Relaxed point defects in CuHg2AlTe4 (I-4)

Each is one defect in a periodic cell, named by the atoms that it adds and removes. Nearby atoms may have rearranged, and its site needn't be the most stable one. Unless it was free, the lattice is the bulk crystal's, which may come from another functional.

Cu in place of one Hg atom (Al12Cu13Hg23Te48, charge -1), relaxed in r2SCAN+rVV10:
96
Lattice="-9.4235 -9.4235 -6.1942 9.4235 -9.4235 -6.1942 6.2823 -6.2823 12.3885" pbc="T T T"
Te 1.362 -17.315 -10.859
Al -0.028 -15.75 -9.252
Te 1.593 -14.35 -7.707
Te -1.441 -17.182 -7.571
Cu -3.087 -15.751 -6.231
Cu 3.092 -15.763 -6.179
Hg -0.006 -12.58 -6.177
Cu -3.15 -9.419 -6.188
Cu 9.419 -9.427 -6.19
Hg 6.264 -12.571 -6.145
Te 1.659 -17.406 -4.833
Te 4.49 -20.445 -4.689
Te -1.775 -14.18 -4.672
Te 4.47 -14.192 -4.686
Te -4.523 -10.953 -4.663
Te 1.781 -10.961 -4.691
Te 8.046 -10.965 -4.671
Te -1.776 -7.873 -4.676
Te 4.518 -7.889 -4.663
Hg 0.094 -15.782 -3.179
Al 3.088 -18.819 -3.148
Hg 6.278 -15.694 -3.076
Al -3.144 -12.57 -3.109
Al 3.148 -12.563 -3.098
Al 9.444 -12.515 -3.057
Hg 0.011 -9.422 -3.085
Al -3.151 -6.281 -3.092
Al 3.148 -6.279 -3.098
Hg -6.356 -9.513 -3.009
Hg 6.354 -9.339 -3.013
Te 1.54 -20.215 -1.533
Te 4.709 -17.493 -1.537
Te -4.763 -13.897 -1.516
Te 1.545 -13.948 -1.542
Te 7.828 -13.918 -1.511
Te -1.55 -11.202 -1.519
Te 4.75 -11.197 -1.53
Te -4.751 -7.653 -1.526
Te 1.547 -7.631 -1.501
Te -1.56 -4.909 -1.507
Te 4.762 -4.94 -1.509
Te 10.854 -11.084 -1.374
Cu 6.26 -18.851 -0.014
Cu 0.002 -18.84 -0.02
Hg 3.162 -15.689 0.003
Hg 9.422 -15.696 0.013
Cu 0.009 -12.578 -0.028
Cu 6.33 -12.504 0.017
Cu 12.507 -12.514 -0.04
Hg -3.156 -9.424 0.001
Hg 3.158 -9.431 -0.003
Cu 9.418 -9.42 0
Cu -0.005 -6.262 0.009
Hg 3.161 -3.161 0.007
Te 7.761 -10.861 1.364
Te 4.921 -20.411 1.528
Te 1.372 -17.296 1.506
Te 7.626 -17.301 1.505
Te -1.365 -14.11 1.503
Te 4.947 -14.081 1.498
Te 11.194 -14.091 1.513
Te 1.364 -11.027 1.499
Te -1.372 -7.825 1.51
Te 4.929 -7.824 1.503
Te 1.358 -4.713 1.535
Hg 9.34 -12.482 3.013
Al 6.338 -9.441 3.046
Hg 9.412 -18.851 3.105
Hg 3.146 -18.85 3.101
Al 0 -15.707 3.093
Al 6.28 -15.692 3.099
Al 12.556 -15.697 3.088
Hg -3.152 -12.562 3.09
Hg 3.152 -12.57 3.098
Al 0.001 -9.426 3.087
Hg 3.155 -6.285 3.088
Te 4.718 -10.784 4.646
Te -1.588 -17.075 4.686
Te 4.689 -17.063 4.687
Te 10.973 -17.072 4.679
Te 1.59 -14.336 4.681
Te 7.894 -14.32 4.656
Te 14.155 -14.345 4.683
Te -1.594 -10.786 4.677
Te 1.591 -8.059 4.674
Te 7.88 -8.044 4.663
Cu 9.429 -15.691 6.183
Hg -0.02 -12.574 6.222
Hg 6.282 -12.567 6.192
Hg 12.547 -12.552 6.193
Cu 3.159 -9.429 6.162
Hg 6.269 -6.276 6.164
Te 1.785 -10.96 7.694
Te 8.064 -10.963 7.704
Te 4.501 -7.874 7.698
Hg 6.275 -9.422 9.296
